Relaxed surfaces of NiIrP (F-43m)

Miller indices refer to the conventional cell with roughly a = 5.4 Å. A slab's termination, or an adsorbate's site, needn't be the most stable one. Unless it was free, the lattice is the bulk crystal's, which may come from another functional.

A (111) slab (3 Ir, 3 Ni and 3 P atoms), relaxed in r2SCAN with the first 5 atoms held:
9
Lattice="3.8095 0 0 -1.9047 3.2991 0 0 0 22.096" pbc="T T F"
Ir 0 2.199 6.077
P 1.905 1.1 6.644
Ni 0 0 7.519
Ir 1.905 1.1 9.02
P 0 0 9.798
Ni 0 2.199 10.609
Ir 0 0 12.124
P 0 2.199 12.946
Ni 1.905 1.1 13.398

A (111) slab with H2O added as an adsorbate (2 H, 9 Ir, 9 Ni, 1 O and 9 P atoms), relaxed in r2SCAN with the first 15 atoms held:
30
Lattice="0 6.5982 0 -5.7142 3.2991 0 0 0 22.096" pbc="T T F"
Ni -1.905 1.1 6.209
Ni -3.809 4.399 6.209
Ni 0 4.399 6.209
P -3.809 2.199 6.666
P 0 2.199 6.666
P -1.905 5.498 6.666
Ir 0 0 7.482
Ir -1.905 3.299 7.482
Ir -3.809 6.598 7.482
Ni -3.809 2.199 9.02
Ni 0 2.199 9.02
Ni -1.905 5.498 9.02
P 0 0 9.798
P -1.905 3.299 9.798
P -3.809 6.598 9.798
Ir -3.797 4.391 10.596
Ir 0 4.407 10.615
Ir -1.912 7.693 10.615
Ni -5.697 3.342 12.083
Ni -1.864 3.276 12.111
Ni -3.839 6.561 12.083
P -1.849 1.124 12.981
P -3.781 4.383 12.97
P -5.707 7.639 12.981
Ir -1.877 5.507 13.488
Ir -3.802 8.77 13.487
Ir -5.64 5.457 13.704
H -1.895 2.415 15.568
H -1.123 3.736 15.577
O -0.994 2.774 15.667

A (111) slab with NH3 added as an adsorbate (3 H, 9 Ir, 1 N, 9 Ni and 9 P atoms), relaxed in r2SCAN with the first 15 atoms held:
31
Lattice="0 6.5982 0 -5.7142 3.2991 0 0 0 22.096" pbc="T T F"
Ni -1.905 1.1 6.209
Ni -3.809 4.399 6.209
Ni 0 4.399 6.209
P -3.809 2.199 6.666
P 0 2.199 6.666
P -1.905 5.498 6.666
Ir 0 0 7.482
Ir -1.905 3.299 7.482
Ir -3.809 6.598 7.482
Ni -3.809 2.199 9.02
Ni 0 2.199 9.02
Ni -1.905 5.498 9.02
P 0 0 9.798
P -1.905 3.299 9.798
P -3.809 6.598 9.798
Ir -3.811 4.404 10.614
Ir -0.006 4.398 10.613
Ir -1.893 7.69 10.592
Ni -5.678 3.28 12.119
Ni -1.929 3.26 12.076
Ni -3.79 6.64 12.078
P -1.851 1.072 12.964
P -3.814 4.341 12.983
P -5.66 7.732 12.981
Ir -5.688 5.525 13.502
Ir -1.91 5.465 13.493
Ir -3.719 2.153 13.694
H -5.653 9.251 15.499
N -4.639 9.253 15.634
H -4.366 3.59 15.923
H -4.403 8.59 16.363

A (111) slab with NH3 added as an adsorbate (3 H, 9 Ir, 1 N, 9 Ni and 9 P atoms), relaxed in r2SCAN with the first 15 atoms held:
31
Lattice="0 6.5982 0 -5.7142 3.2991 0 0 0 22.096" pbc="T T F"
Ir -3.809 2.199 6.077
Ir 0 2.199 6.077
Ir -1.905 5.498 6.077
P -1.905 1.1 6.644
P -3.809 4.399 6.644
P 0 4.399 6.644
Ni 0 0 7.519
Ni -1.905 3.299 7.519
Ni -3.809 6.598 7.519
Ir -1.905 1.1 9.02
Ir -3.809 4.399 9.02
Ir 0 4.399 9.02
P 0 0 9.798
P -1.905 3.299 9.798
P -3.809 6.598 9.798
Ni -3.794 2.208 10.61
Ni 0 2.181 10.61
Ni -1.92 5.507 10.61
Ir -1.855 3.327 12.122
Ir 0.001 6.541 12.122
Ir -3.859 6.627 12.122
P -3.785 2.213 12.953
P -5.714 5.471 12.954
P -1.928 5.512 12.951
Ni -1.904 1.099 13.358
Ni -3.809 4.399 13.358
Ni -5.712 7.697 13.58
N -0.012 4.419 15.635
H -0.829 3.935 15.989
H -0.032 5.372 15.981
H -4.9 7.262 16.007
